Relaxed structures from a DFT study of N at the Σ7 (321)[-111] symmetric tilt grain boundary in fcc Ir

They can include metastable forms and reference structures, such as a clean host or a free molecule. Learned potentials proposed many of the starting structures, and made any amorphous part.

A periodic cell (Ir144N), relaxed in r2SCAN with the first 24 atoms held:
145
Lattice="8.8796 -4.1531 0 2.2199 8.3061 0 0 0 25.2326" pbc="T T T"
Ir 6.044 -2.515 0.535
Ir 3.824 1.638 0.535
Ir 1.605 5.791 0.535
Ir 3.997 -0.877 0.887
Ir 1.778 3.276 0.887
Ir 8.437 3.276 0.887
Ir 1.645 0.376 1.403
Ir 8.305 0.376 1.403
Ir 6.084 4.529 1.403
Ir 8.294 -2.226 1.959
Ir 6.074 1.927 1.959
Ir 3.854 6.08 1.959
Ir 4.964 -2.226 23.273
Ir 2.744 1.927 23.273
Ir 9.404 1.927 23.273
Ir 4.974 0.376 23.83
Ir 2.755 4.529 23.83
Ir 9.414 4.529 23.83
Ir 7.328 -0.877 24.346
Ir 5.107 3.276 24.346
Ir 2.888 7.429 24.346
Ir 0.495 1.638 24.697
Ir 7.154 1.638 24.697
Ir 4.934 5.791 24.697
Ir 6.108 -0.74 2.467
Ir 3.889 3.412 2.464
Ir 10.549 3.411 2.462
Ir 3.878 0.731 2.973
Ir 1.658 4.88 2.97
Ir 8.316 4.886 2.967
Ir 1.658 2.215 3.462
Ir 8.316 2.213 3.46
Ir 6.097 6.37 3.467
Ir 1.669 -0.446 3.99
Ir 8.329 -0.444 3.986
Ir 6.108 3.707 3.992
Ir 8.326 -3.117 4.495
Ir 6.106 1.036 4.502
Ir 3.885 5.185 4.497
Ir 6.112 -1.639 5.031
Ir 3.894 2.512 5.034
Ir 10.551 2.504 5.019
Ir 3.894 -0.163 5.541
Ir 1.673 3.987 5.537
Ir 8.332 3.992 5.521
Ir 1.666 1.323 6.022
Ir 8.319 1.327 6.021
Ir 6.1 5.476 6.025
Ir 8.339 -1.336 6.559
Ir 6.124 2.824 6.57
Ir 3.899 6.968 6.564
Ir 10.545 4.29 7.023
Ir 6.105 0.161 7.062
Ir 3.889 4.306 7.056
Ir 6.103 -2.524 7.55
Ir 3.887 1.633 7.567
Ir 1.665 5.783 7.555
Ir 3.889 -1.04 8.098
Ir 1.68 3.108 8.093
Ir 8.344 3.107 8.091
Ir 1.666 0.432 8.59
Ir 8.325 0.434 8.582
Ir 6.108 4.592 8.609
Ir 8.328 -2.25 9.061
Ir 6.133 1.935 9.14
Ir 3.903 6.081 9.131
Ir 6.101 -0.756 9.619
Ir 3.898 3.413 9.628
Ir 10.585 3.413 9.605
Ir 3.89 0.73 10.129
Ir 1.687 4.888 10.123
Ir 8.324 4.886 10.121
Ir 8.403 2.309 10.635
Ir 1.683 2.213 10.654
Ir 6.132 6.379 10.656
Ir 8.38 -0.6 11.089
Ir 1.716 -0.384 11.203
Ir 6.113 3.783 11.205
Ir 8.252 -3.237 11.686
Ir 3.785 5.033 11.721
Ir 5.9 0.875 11.757
Ir 6.15 -1.669 12.079
N 8.027 1.043 12.147
Ir 3.927 2.511 12.072
Ir 10.649 2.53 12.066
Ir 9.533 -1.614 13.183
Ir 7.248 2.572 13.202
Ir 5.062 6.672 13.165
Ir 2.679 0.883 13.528
Ir 9.412 0.973 13.65
Ir 7.109 5.069 13.567
Ir 5.022 -0.376 14.043
Ir 2.807 3.794 14.036
Ir 9.493 3.801 14
Ir 7.25 -1.91 14.573
Ir 5.005 2.236 14.589
Ir 2.809 6.393 14.582
Ir 0.555 0.75 15.103
Ir 4.991 4.908 15.114
Ir 7.203 0.75 15.159
Ir 2.789 -0.726 15.611
Ir 9.432 -0.744 15.633
Ir 7.216 3.433 15.627
Ir 5.005 -2.21 16.115
Ir 2.784 1.941 16.105
Ir 9.442 1.942 16.137
Ir 4.993 0.452 16.637
Ir 2.776 4.602 16.64
Ir 9.435 4.604 16.628
Ir 7.221 -1.034 17.137
Ir 4.996 3.123 17.139
Ir 2.782 7.275 17.135
Ir 0.55 1.636 17.681
Ir 7.209 1.65 17.694
Ir 4.99 5.798 17.678
Ir 2.772 0.164 18.18
Ir 9.433 0.164 18.19
Ir 7.211 4.319 18.183
Ir 5.005 -1.324 18.666
Ir 2.785 2.828 18.665
Ir 9.447 2.831 18.666
Ir 7.206 -2.824 19.212
Ir 4.987 1.332 19.213
Ir 2.77 5.486 19.211
Ir 0.557 -0.157 19.697
Ir 7.218 -0.159 19.698
Ir 5 3.998 19.695
Ir 9.441 -1.635 20.202
Ir 7.222 2.521 20.207
Ir 5 6.674 20.202
Ir 2.772 1.041 20.735
Ir 9.434 1.041 20.737
Ir 7.213 5.195 20.739
Ir 4.997 -0.441 21.244
Ir 2.778 3.712 21.242
Ir 9.437 3.712 21.251
Ir 7.207 -1.934 21.768
Ir 4.987 2.221 21.769
Ir 2.767 6.372 21.77
Ir 0.547 0.734 22.262
Ir 7.206 0.735 22.262
Ir 4.986 4.888 22.262
Ir 2.779 -0.738 22.768
Ir 9.44 -0.74 22.767
Ir 7.219 3.415 22.77

A periodic cell (Ir144N), relaxed in r2SCAN with the first 24 atoms held:
145
Lattice="8.8796 -4.1531 0 2.2199 8.3061 0 0 0 25.2326" pbc="T T T"
Ir 6.044 -2.515 0.535
Ir 3.824 1.638 0.535
Ir 1.605 5.791 0.535
Ir 3.997 -0.877 0.887
Ir 1.778 3.276 0.887
Ir 8.437 3.276 0.887
Ir 1.645 0.376 1.403
Ir 8.305 0.376 1.403
Ir 6.084 4.529 1.403
Ir 8.294 -2.226 1.959
Ir 6.074 1.927 1.959
Ir 3.854 6.08 1.959
Ir 4.964 -2.226 23.273
Ir 2.744 1.927 23.273
Ir 9.404 1.927 23.273
Ir 4.974 0.376 23.83
Ir 2.755 4.529 23.83
Ir 9.414 4.529 23.83
Ir 7.328 -0.877 24.346
Ir 5.107 3.276 24.346
Ir 2.888 7.429 24.346
Ir 0.495 1.638 24.697
Ir 7.154 1.638 24.697
Ir 4.934 5.791 24.697
Ir 6.108 -0.74 2.465
Ir 3.888 3.412 2.466
Ir 10.548 3.411 2.464
Ir 3.876 0.731 2.972
Ir 1.657 4.88 2.969
Ir 8.317 4.886 2.973
Ir 1.656 2.214 3.465
Ir 8.314 2.215 3.46
Ir 6.096 6.37 3.467
Ir 1.666 -0.446 3.986
Ir 8.327 -0.444 3.985
Ir 6.106 3.71 3.988
Ir 8.323 -3.116 4.497
Ir 6.101 1.036 4.497
Ir 3.88 5.188 4.498
Ir 6.11 -1.637 5.03
Ir 3.89 2.513 5.035
Ir 10.549 2.509 5.02
Ir 3.887 -0.161 5.541
Ir 1.67 3.987 5.537
Ir 8.327 3.991 5.53
Ir 1.66 1.327 6.025
Ir 8.315 1.326 6.017
Ir 6.094 5.479 6.024
Ir 8.336 -1.336 6.558
Ir 6.116 2.822 6.567
Ir 3.891 6.97 6.564
Ir 10.54 4.303 7.044
Ir 6.098 0.159 7.055
Ir 3.884 4.308 7.055
Ir 6.095 -2.52 7.548
Ir 1.653 5.792 7.549
Ir 3.884 1.632 7.562
Ir 3.878 -1.052 8.095
Ir 1.677 3.115 8.101
Ir 8.333 3.109 8.085
Ir 1.67 0.431 8.599
Ir 8.312 0.437 8.557
Ir 6.106 4.594 8.599
Ir 8.328 -2.241 9.08
Ir 6.116 1.938 9.128
Ir 3.886 6.077 9.128
Ir 6.086 -0.753 9.617
Ir 3.903 3.404 9.632
Ir 10.562 3.435 9.597
Ir 3.888 0.736 10.126
Ir 1.721 4.864 10.116
Ir 8.324 4.88 10.121
Ir 1.702 2.199 10.668
Ir 8.27 2.276 10.68
Ir 6.115 6.382 10.657
Ir 8.277 -0.559 11.108
Ir 1.711 -0.377 11.217
Ir 6.123 3.777 11.219
Ir 8.248 -3.226 11.68
Ir 5.994 0.873 11.724
N 9.38 0.994 11.69
Ir 3.838 5.046 11.713
Ir 6.14 -1.65 12.078
Ir 3.958 2.513 12.08
Ir 10.678 2.604 12.117
Ir 9.517 -1.634 13.184
Ir 7.256 2.514 13.189
Ir 5.073 6.678 13.172
Ir 2.689 0.895 13.533
Ir 7.109 5.035 13.526
Ir 9.409 0.959 13.673
Ir 5.031 -0.375 14.037
Ir 2.826 3.771 14.037
Ir 9.456 3.788 14.052
Ir 7.254 -1.912 14.58
Ir 5.022 2.228 14.59
Ir 2.827 6.39 14.597
Ir 0.558 0.75 15.113
Ir 7.221 0.743 15.118
Ir 5.005 4.902 15.111
Ir 2.795 -0.727 15.613
Ir 9.448 -0.743 15.63
Ir 7.228 3.428 15.617
Ir 5.012 -2.211 16.106
Ir 2.79 1.936 16.113
Ir 9.45 1.953 16.14
Ir 5.005 0.451 16.634
Ir 2.785 4.602 16.636
Ir 9.436 4.606 16.637
Ir 7.226 -1.035 17.139
Ir 5.002 3.12 17.139
Ir 2.787 7.276 17.14
Ir 0.555 1.637 17.685
Ir 7.217 1.647 17.682
Ir 4.997 5.796 17.677
Ir 2.778 0.164 18.183
Ir 9.439 0.167 18.188
Ir 7.215 4.32 18.187
Ir 5.01 -1.323 18.664
Ir 2.789 2.828 18.667
Ir 9.45 2.837 18.683
Ir 7.211 -2.821 19.214
Ir 4.993 1.332 19.211
Ir 2.774 5.484 19.212
Ir 0.564 -0.16 19.701
Ir 7.223 -0.156 19.695
Ir 5.003 3.998 19.695
Ir 9.444 -1.635 20.204
Ir 7.224 2.521 20.204
Ir 5.005 6.672 20.202
Ir 2.776 1.04 20.737
Ir 9.437 1.041 20.737
Ir 7.216 5.194 20.738
Ir 5.001 -0.441 21.242
Ir 2.78 3.711 21.244
Ir 9.441 3.714 21.251
Ir 7.209 -1.932 21.77
Ir 4.989 2.22 21.769
Ir 2.769 6.372 21.771
Ir 0.549 0.735 22.265
Ir 7.208 0.735 22.262
Ir 4.987 4.887 22.263
Ir 2.78 -0.739 22.767
Ir 9.44 -0.739 22.769
Ir 7.219 3.415 22.769

A periodic cell (Ir144N), relaxed in r2SCAN with the first 24 atoms held:
145
Lattice="8.8796 -4.1531 0 2.2199 8.3061 0 0 0 25.2326" pbc="T T T"
Ir 6.044 -2.515 0.535
Ir 3.824 1.638 0.535
Ir 1.605 5.791 0.535
Ir 3.997 -0.877 0.887
Ir 1.778 3.276 0.887
Ir 8.437 3.276 0.887
Ir 1.645 0.376 1.403
Ir 8.305 0.376 1.403
Ir 6.084 4.529 1.403
Ir 8.294 -2.226 1.959
Ir 6.074 1.927 1.959
Ir 3.854 6.08 1.959
Ir 4.964 -2.226 23.273
Ir 2.744 1.927 23.273
Ir 9.404 1.927 23.273
Ir 4.974 0.376 23.83
Ir 2.755 4.529 23.83
Ir 9.414 4.529 23.83
Ir 7.328 -0.877 24.346
Ir 5.107 3.276 24.346
Ir 2.888 7.429 24.346
Ir 0.495 1.638 24.697
Ir 7.154 1.638 24.697
Ir 4.934 5.791 24.697
Ir 6.108 -0.735 2.464
Ir 3.887 3.416 2.467
Ir 10.548 3.413 2.465
Ir 3.876 0.739 2.974
Ir 1.655 4.881 2.968
Ir 8.313 4.888 2.969
Ir 1.656 2.221 3.468
Ir 8.313 2.22 3.47
Ir 6.093 6.378 3.466
Ir 1.666 -0.437 3.993
Ir 8.323 -0.432 3.974
Ir 6.102 3.719 3.992
Ir 8.321 -3.11 4.49
Ir 6.096 1.048 4.5
Ir 3.872 5.198 4.498
Ir 6.105 -1.623 5.02
Ir 3.89 2.528 5.038
Ir 10.548 2.515 5.021
Ir 3.885 -0.148 5.54
Ir 1.668 4.005 5.544
Ir 8.323 3.998 5.53
Ir 1.658 1.339 6.032
Ir 8.312 1.339 6.027
Ir 6.087 5.492 6.017
Ir 8.334 -1.301 6.527
Ir 6.115 2.839 6.574
Ir 3.894 6.985 6.575
Ir 10.542 4.298 7.025
Ir 6.1 0.176 7.058
Ir 3.888 4.325 7.066
Ir 6.079 -2.5 7.529
Ir 3.877 1.652 7.569
Ir 1.659 5.806 7.565
Ir 3.88 -1.021 8.1
Ir 1.675 3.132 8.106
Ir 8.331 3.141 8.1
Ir 1.661 0.447 8.61
Ir 8.32 0.465 8.61
Ir 6.113 4.623 8.605
Ir 8.247 -2.232 8.932
Ir 6.122 1.949 9.133
Ir 3.891 6.104 9.145
Ir 6.094 -0.708 9.619
Ir 3.926 3.446 9.633
Ir 10.548 3.448 9.661
Ir 3.892 0.759 10.14
Ir 1.67 4.918 10.127
Ir 8.312 4.933 10.134
Ir 8.362 2.288 10.644
N 8.772 -1.922 10.746
Ir 1.833 2.256 10.722
Ir 6.13 6.408 10.659
Ir 1.69 -0.375 11.222
Ir 6.151 3.804 11.22
Ir 8.34 -0.17 11.445
Ir 5.981 0.91 11.711
Ir 3.787 5.044 11.728
Ir 8.112 -3.38 11.927
Ir 6.15 -1.608 12.08
Ir 3.998 2.535 12.094
Ir 10.604 2.463 12.104
Ir 9.532 -1.641 13.214
Ir 7.286 2.505 13.163
Ir 5.072 6.664 13.165
Ir 2.698 0.883 13.525
Ir 7.136 5.029 13.528
Ir 9.372 0.906 13.625
Ir 5.025 -0.392 14.048
Ir 2.83 3.759 14.04
Ir 9.45 3.701 14.092
Ir 7.249 -1.959 14.576
Ir 5.037 2.214 14.592
Ir 2.818 6.359 14.591
Ir 0.567 0.719 15.108
Ir 7.218 0.721 15.118
Ir 5.013 4.884 15.105
Ir 9.449 -0.757 15.644
Ir 2.794 -0.747 15.607
Ir 7.223 3.396 15.617
Ir 5.015 -2.231 16.105
Ir 2.794 1.919 16.112
Ir 9.45 1.907 16.151
Ir 5.002 0.429 16.634
Ir 2.79 4.58 16.638
Ir 9.441 4.576 16.637
Ir 7.226 -1.06 17.135
Ir 5.002 3.1 17.138
Ir 2.788 7.253 17.142
Ir 0.557 1.616 17.682
Ir 7.215 1.623 17.682
Ir 4.999 5.779 17.673
Ir 2.778 0.146 18.181
Ir 9.438 0.139 18.19
Ir 7.217 4.301 18.18
Ir 5.011 -1.341 18.663
Ir 2.791 2.81 18.668
Ir 9.45 2.814 18.677
Ir 7.212 -2.837 19.213
Ir 4.992 1.317 19.212
Ir 2.773 5.468 19.214
Ir 0.565 -0.173 19.699
Ir 7.224 -0.171 19.695
Ir 5.004 3.984 19.693
Ir 9.445 -1.649 20.204
Ir 7.224 2.508 20.203
Ir 5.005 6.659 20.2
Ir 2.777 1.029 20.737
Ir 9.437 1.03 20.739
Ir 7.216 5.184 20.735
Ir 5.001 -0.45 21.241
Ir 2.781 3.702 21.244
Ir 9.44 3.704 21.248
Ir 7.208 -1.94 21.771
Ir 4.989 2.213 21.769
Ir 2.768 6.364 21.771
Ir 0.548 0.728 22.263
Ir 7.208 0.729 22.261
Ir 4.988 4.883 22.261
Ir 2.78 -0.744 22.767
Ir 9.439 -0.744 22.768
Ir 7.219 3.411 22.768

A periodic cell (Ir144N), relaxed in r2SCAN with the first 24 atoms held:
145
Lattice="8.8796 -4.1531 0 2.2199 8.3061 0 0 0 25.2326" pbc="T T T"
Ir 6.044 -2.515 0.535
Ir 3.824 1.638 0.535
Ir 1.605 5.791 0.535
Ir 3.997 -0.877 0.887
Ir 1.778 3.276 0.887
Ir 8.437 3.276 0.887
Ir 1.645 0.376 1.403
Ir 8.305 0.376 1.403
Ir 6.084 4.529 1.403
Ir 8.294 -2.226 1.959
Ir 6.074 1.927 1.959
Ir 3.854 6.08 1.959
Ir 4.964 -2.226 23.273
Ir 2.744 1.927 23.273
Ir 9.404 1.927 23.273
Ir 4.974 0.376 23.83
Ir 2.755 4.529 23.83
Ir 9.414 4.529 23.83
Ir 7.328 -0.877 24.346
Ir 5.107 3.276 24.346
Ir 2.888 7.429 24.346
Ir 0.495 1.638 24.697
Ir 7.154 1.638 24.697
Ir 4.934 5.791 24.697
Ir 6.112 -0.742 2.467
Ir 3.891 3.41 2.469
Ir 10.551 3.409 2.473
Ir 3.881 0.728 2.974
Ir 1.661 4.881 2.976
Ir 8.321 4.884 2.975
Ir 1.66 2.213 3.471
Ir 8.318 2.213 3.468
Ir 6.1 6.366 3.466
Ir 1.674 -0.448 3.99
Ir 8.334 -0.445 3.992
Ir 6.113 3.705 3.993
Ir 8.33 -3.118 4.506
Ir 6.108 1.031 4.502
Ir 3.888 5.185 4.5
Ir 6.119 -1.641 5.036
Ir 3.898 2.507 5.036
Ir 10.557 2.511 5.026
Ir 3.896 -0.169 5.543
Ir 1.678 3.984 5.547
Ir 8.339 3.984 5.543
Ir 1.664 1.32 6.032
Ir 8.331 1.321 6.032
Ir 6.105 5.472 6.023
Ir 8.346 -1.336 6.572
Ir 6.128 2.813 6.571
Ir 3.899 6.963 6.575
Ir 6.117 0.149 7.061
Ir 3.891 4.301 7.056
Ir 10.552 4.297 7.063
Ir 6.111 -2.526 7.559
Ir 3.895 1.621 7.557
Ir 1.67 5.777 7.58
Ir 3.901 -1.058 8.099
Ir 1.689 3.109 8.117
Ir 8.345 3.105 8.106
Ir 1.681 0.424 8.598
Ir 8.352 0.436 8.614
Ir 6.12 4.58 8.597
Ir 8.343 -2.231 9.125
Ir 6.14 1.922 9.132
Ir 3.907 6.074 9.105
Ir 6.126 -0.741 9.614
Ir 3.925 3.366 9.604
Ir 10.558 3.42 9.623
Ir 3.902 0.718 10.13
Ir 8.332 4.889 10.126
Ir 1.661 4.814 10.186
Ir 1.704 2.173 10.663
Ir 8.352 2.231 10.672
Ir 6.143 6.37 10.657
Ir 1.722 -0.387 11.205
Ir 8.31 -0.399 11.198
Ir 6.161 3.766 11.196
Ir 3.944 5.088 11.642
Ir 8.231 -3.208 11.658
Ir 6.024 0.873 11.71
Ir 6.157 -1.64 12.074
Ir 3.993 2.482 12.057
Ir 10.633 2.614 12.137
N 2.037 4.806 12.211
Ir 9.468 -1.689 13.171
Ir 7.261 2.525 13.168
Ir 5.077 6.696 13.177
Ir 2.68 0.909 13.529
Ir 9.258 0.866 13.49
Ir 7.11 5.049 13.531
Ir 5.027 -0.363 14.029
Ir 2.792 3.776 13.983
Ir 9.441 3.799 14.044
Ir 7.227 -1.917 14.581
Ir 4.994 2.248 14.58
Ir 2.821 6.413 14.629
Ir 0.545 0.741 15.113
Ir 7.203 0.749 15.092
Ir 4.987 4.912 15.103
Ir 2.783 -0.718 15.615
Ir 9.407 -0.736 15.619
Ir 7.213 3.429 15.605
Ir 4.99 -2.208 16.102
Ir 9.439 1.943 16.09
Ir 2.768 1.962 16.09
Ir 4.974 0.459 16.632
Ir 2.76 4.607 16.621
Ir 9.423 4.605 16.625
Ir 7.203 -1.024 17.13
Ir 4.99 3.128 17.133
Ir 2.774 7.279 17.15
Ir 0.542 1.65 17.671
Ir 7.203 1.649 17.665
Ir 4.984 5.801 17.674
Ir 2.764 0.174 18.182
Ir 9.425 0.169 18.172
Ir 7.205 4.321 18.175
Ir 4.996 -1.319 18.659
Ir 2.777 2.833 18.658
Ir 9.438 2.834 18.662
Ir 7.2 -2.817 19.208
Ir 4.981 1.336 19.205
Ir 2.761 5.485 19.204
Ir 0.555 -0.151 19.693
Ir 7.212 -0.153 19.688
Ir 4.994 4 19.69
Ir 9.434 -1.63 20.197
Ir 7.215 2.521 20.195
Ir 4.993 6.674 20.201
Ir 2.769 1.044 20.734
Ir 9.428 1.042 20.731
Ir 7.209 5.196 20.732
Ir 4.994 -0.439 21.24
Ir 2.775 3.713 21.241
Ir 9.434 3.713 21.239
Ir 7.203 -1.931 21.766
Ir 4.984 2.221 21.766
Ir 2.763 6.373 21.766
Ir 0.544 0.736 22.261
Ir 7.205 0.736 22.259
Ir 4.984 4.889 22.26
Ir 2.777 -0.739 22.765
Ir 9.437 -0.739 22.764
Ir 7.216 3.414 22.764

A periodic cell (Ir144N), relaxed in r2SCAN with the first 24 atoms held:
145
Lattice="8.8796 -4.1531 0 2.2199 8.3061 0 0 0 25.2326" pbc="T T T"
Ir 6.044 -2.515 0.535
Ir 3.824 1.638 0.535
Ir 1.605 5.791 0.535
Ir 3.997 -0.877 0.887
Ir 1.778 3.276 0.887
Ir 8.437 3.276 0.887
Ir 1.645 0.376 1.403
Ir 8.305 0.376 1.403
Ir 6.084 4.529 1.403
Ir 8.294 -2.226 1.959
Ir 6.074 1.927 1.959
Ir 3.854 6.08 1.959
Ir 4.964 -2.226 23.273
Ir 2.744 1.927 23.273
Ir 9.404 1.927 23.273
Ir 4.974 0.376 23.83
Ir 2.755 4.529 23.83
Ir 9.414 4.529 23.83
Ir 7.328 -0.877 24.346
Ir 5.107 3.276 24.346
Ir 2.888 7.429 24.346
Ir 0.495 1.638 24.697
Ir 7.154 1.638 24.697
Ir 4.934 5.791 24.697
Ir 6.104 -0.74 2.464
Ir 3.884 3.413 2.465
Ir 10.544 3.414 2.466
Ir 3.869 0.732 2.969
Ir 1.65 4.885 2.967
Ir 8.309 4.885 2.972
Ir 1.648 2.219 3.47
Ir 8.307 2.217 3.463
Ir 6.088 6.371 3.467
Ir 1.657 -0.441 3.989
Ir 8.315 -0.445 3.989
Ir 6.098 3.711 3.989
Ir 8.31 -3.116 4.499
Ir 6.088 1.037 4.493
Ir 3.869 5.188 4.494
Ir 6.097 -1.636 5.031
Ir 3.878 2.515 5.032
Ir 10.534 2.517 5.031
Ir 3.873 -0.16 5.535
Ir 1.651 3.994 5.531
Ir 8.313 3.992 5.539
Ir 1.64 1.326 6.026
Ir 8.296 1.326 6.019
Ir 6.078 5.479 6.025
Ir 8.319 -1.326 6.57
Ir 6.099 2.821 6.564
Ir 3.874 6.974 6.563
Ir 6.087 0.161 7.053
Ir 3.864 4.313 7.051
Ir 10.522 4.312 7.059
Ir 1.629 5.775 7.544
Ir 6.08 -2.513 7.555
Ir 3.861 1.637 7.557
Ir 3.856 -1.037 8.086
Ir 1.649 3.118 8.083
Ir 8.312 3.112 8.092
Ir 1.632 0.434 8.598
Ir 8.285 0.437 8.625
Ir 6.074 4.593 8.597
Ir 8.302 -2.222 9.131
Ir 6.09 1.94 9.125
Ir 3.845 6.084 9.112
Ir 6.051 -0.731 9.595
Ir 3.879 3.423 9.621
Ir 10.517 3.412 9.626
Ir 3.857 0.741 10.122
Ir 1.626 4.886 10.132
Ir 8.279 4.881 10.095
Ir 1.7 2.22 10.572
Ir 6.063 6.373 10.621
Ir 8.329 2.235 10.652
Ir 1.677 -0.37 11.223
Ir 8.347 -0.345 11.238
Ir 6.115 3.762 11.224
Ir 8.22 -3.294 11.731
Ir 5.966 0.933 11.69
Ir 3.783 5.057 11.695
Ir 6.01 -1.614 12.017
Ir 3.904 2.53 12.077
Ir 10.611 2.505 12.059
N 7.892 -1.671 12.825
Ir 0.945 2.558 13.044
Ir 7.314 2.489 13.156
Ir 5.097 6.649 13.158
Ir 2.759 0.83 13.542
Ir 7.111 4.99 13.499
Ir 9.42 0.943 13.595
Ir 9.49 3.754 14.048
Ir 5.048 -0.374 14.065
Ir 2.896 3.834 14.082
Ir 5.059 2.223 14.577
Ir 2.845 6.398 14.574
Ir 7.208 -1.931 14.678
Ir 7.258 0.733 15.115
Ir 0.611 0.755 15.096
Ir 5.055 4.901 15.122
Ir 2.825 -0.745 15.622
Ir 9.489 -0.729 15.62
Ir 7.259 3.411 15.605
Ir 5.034 -2.221 16.131
Ir 2.819 1.939 16.098
Ir 9.476 1.935 16.123
Ir 5.032 0.449 16.642
Ir 2.821 4.608 16.639
Ir 9.475 4.597 16.643
Ir 5.03 3.109 17.137
Ir 2.811 7.281 17.128
Ir 7.26 -1.036 17.161
Ir 0.582 1.638 17.672
Ir 7.239 1.637 17.686
Ir 5.018 5.79 17.685
Ir 2.799 0.161 18.179
Ir 9.459 0.162 18.184
Ir 7.238 4.31 18.18
Ir 5.029 -1.324 18.672
Ir 2.808 2.829 18.662
Ir 9.468 2.822 18.674
Ir 7.23 -2.827 19.214
Ir 5.008 1.331 19.216
Ir 2.788 5.488 19.217
Ir 0.58 -0.16 19.695
Ir 7.24 -0.156 19.707
Ir 5.019 3.994 19.693
Ir 9.46 -1.638 20.2
Ir 7.239 2.517 20.204
Ir 5.019 6.671 20.203
Ir 2.788 1.04 20.734
Ir 9.449 1.034 20.736
Ir 7.23 5.19 20.735
Ir 5.011 -0.444 21.243
Ir 2.793 3.709 21.244
Ir 9.453 3.71 21.248
Ir 7.217 -1.935 21.768
Ir 4.997 2.219 21.77
Ir 2.777 6.372 21.772
Ir 0.555 0.734 22.261
Ir 7.214 0.734 22.265
Ir 4.996 4.887 22.26
Ir 2.785 -0.738 22.769
Ir 9.444 -0.74 22.767
Ir 7.225 3.413 22.768

A periodic cell (Ir144N), relaxed in r2SCAN with the first 24 atoms held:
145
Lattice="8.8796 -4.1531 0 2.2199 8.3061 0 0 0 25.2326" pbc="T T T"
Ir 6.044 -2.515 0.535
Ir 3.824 1.638 0.535
Ir 1.605 5.791 0.535
Ir 3.997 -0.877 0.887
Ir 1.778 3.276 0.887
Ir 8.437 3.276 0.887
Ir 1.645 0.376 1.403
Ir 8.305 0.376 1.403
Ir 6.084 4.529 1.403
Ir 8.294 -2.226 1.959
Ir 6.074 1.927 1.959
Ir 3.854 6.08 1.959
Ir 4.964 -2.226 23.273
Ir 2.744 1.927 23.273
Ir 9.404 1.927 23.273
Ir 4.974 0.376 23.83
Ir 2.755 4.529 23.83
Ir 9.414 4.529 23.83
Ir 7.328 -0.877 24.346
Ir 5.107 3.276 24.346
Ir 2.888 7.429 24.346
Ir 0.495 1.638 24.697
Ir 7.154 1.638 24.697
Ir 4.934 5.791 24.697
Ir 6.109 -0.743 2.468
Ir 3.889 3.407 2.465
Ir 10.548 3.411 2.465
Ir 3.876 0.727 2.971
Ir 1.654 4.876 2.971
Ir 8.316 4.881 2.973
Ir 1.655 2.211 3.467
Ir 8.314 2.21 3.461
Ir 6.095 6.363 3.466
Ir 1.667 -0.448 3.989
Ir 8.327 -0.449 3.993
Ir 6.109 3.7 3.989
Ir 8.323 -3.123 4.499
Ir 6.102 1.028 4.498
Ir 3.88 5.175 4.491
Ir 6.112 -1.648 5.034
Ir 3.892 2.503 5.029
Ir 10.549 2.506 5.02
Ir 3.894 -0.173 5.537
Ir 1.671 3.984 5.543
Ir 8.332 3.979 5.539
Ir 1.659 1.311 6.027
Ir 8.321 1.32 6.024
Ir 6.099 5.464 6.021
Ir 3.884 6.943 6.543
Ir 8.338 -1.34 6.57
Ir 6.115 2.809 6.57
Ir 6.109 0.147 7.059
Ir 3.882 4.292 7.053
Ir 10.544 4.297 7.05
Ir 6.094 -2.532 7.558
Ir 3.884 1.62 7.557
Ir 1.652 5.768 7.569
Ir 3.86 -1.068 8.07
Ir 1.676 3.093 8.096
Ir 8.328 3.1 8.1
Ir 1.668 0.407 8.571
Ir 8.324 0.438 8.594
Ir 6.112 4.577 8.602
Ir 8.327 -2.252 9.098
Ir 6.121 1.914 9.133
Ir 3.895 6.062 9.104
Ir 6.069 -0.768 9.601
Ir 3.923 3.391 9.628
Ir 10.54 3.408 9.639
Ir 3.907 0.703 10.108
Ir 8.329 4.876 10.142
Ir 1.735 4.965 10.149
Ir 1.748 2.024 10.637
Ir 6.111 6.353 10.641
Ir 8.342 2.227 10.68
Ir 8.133 -0.46 11.137
Ir 1.701 -0.455 11.194
Ir 6.146 3.754 11.214
N 1.13 3.635 11.471
Ir 8.208 -3.25 11.736
Ir 5.997 0.892 11.714
Ir 3.851 5.056 11.71
Ir 6.093 -1.646 12.083
Ir 3.972 2.506 12.077
Ir 10.621 2.545 12.095
Ir 9.501 -1.494 13.167
Ir 7.294 2.511 13.173
Ir 5.072 6.694 13.178
Ir 2.69 0.923 13.528
Ir 7.091 5.021 13.523
Ir 9.415 1.07 13.725
Ir 5.023 -0.354 14.047
Ir 2.853 3.802 14.046
Ir 9.469 3.807 14.024
Ir 7.252 -1.889 14.576
Ir 5.03 2.243 14.58
Ir 2.812 6.415 14.582
Ir 0.557 0.794 15.081
Ir 7.216 0.762 15.12
Ir 5.003 4.924 15.117
Ir 2.789 -0.704 15.612
Ir 9.446 -0.717 15.64
Ir 7.225 3.438 15.62
Ir 5.013 -2.197 16.1
Ir 2.787 1.954 16.102
Ir 9.445 1.962 16.169
Ir 5.001 0.467 16.639
Ir 2.786 4.617 16.642
Ir 9.439 4.624 16.624
Ir 7.224 -1.022 17.137
Ir 5.002 3.13 17.138
Ir 2.788 7.295 17.136
Ir 0.555 1.649 17.677
Ir 7.211 1.655 17.687
Ir 4.997 5.81 17.675
Ir 2.775 0.174 18.181
Ir 9.437 0.175 18.189
Ir 7.216 4.331 18.18
Ir 5.009 -1.314 18.663
Ir 2.791 2.835 18.663
Ir 9.448 2.848 18.67
Ir 7.211 -2.815 19.211
Ir 4.992 1.34 19.212
Ir 2.773 5.495 19.211
Ir 0.562 -0.15 19.697
Ir 7.222 -0.149 19.697
Ir 5.003 4.006 19.692
Ir 9.445 -1.627 20.2
Ir 7.225 2.53 20.205
Ir 5.003 6.68 20.202
Ir 2.775 1.047 20.735
Ir 9.437 1.05 20.739
Ir 7.216 5.199 20.734
Ir 5 -0.436 21.242
Ir 2.781 3.718 21.242
Ir 9.44 3.721 21.254
Ir 7.208 -1.929 21.768
Ir 4.988 2.226 21.768
Ir 2.768 6.377 21.77
Ir 0.55 0.738 22.262
Ir 7.208 0.739 22.262
Ir 4.988 4.891 22.261
Ir 2.78 -0.736 22.767
Ir 9.44 -0.737 22.765
Ir 7.219 3.418 22.77
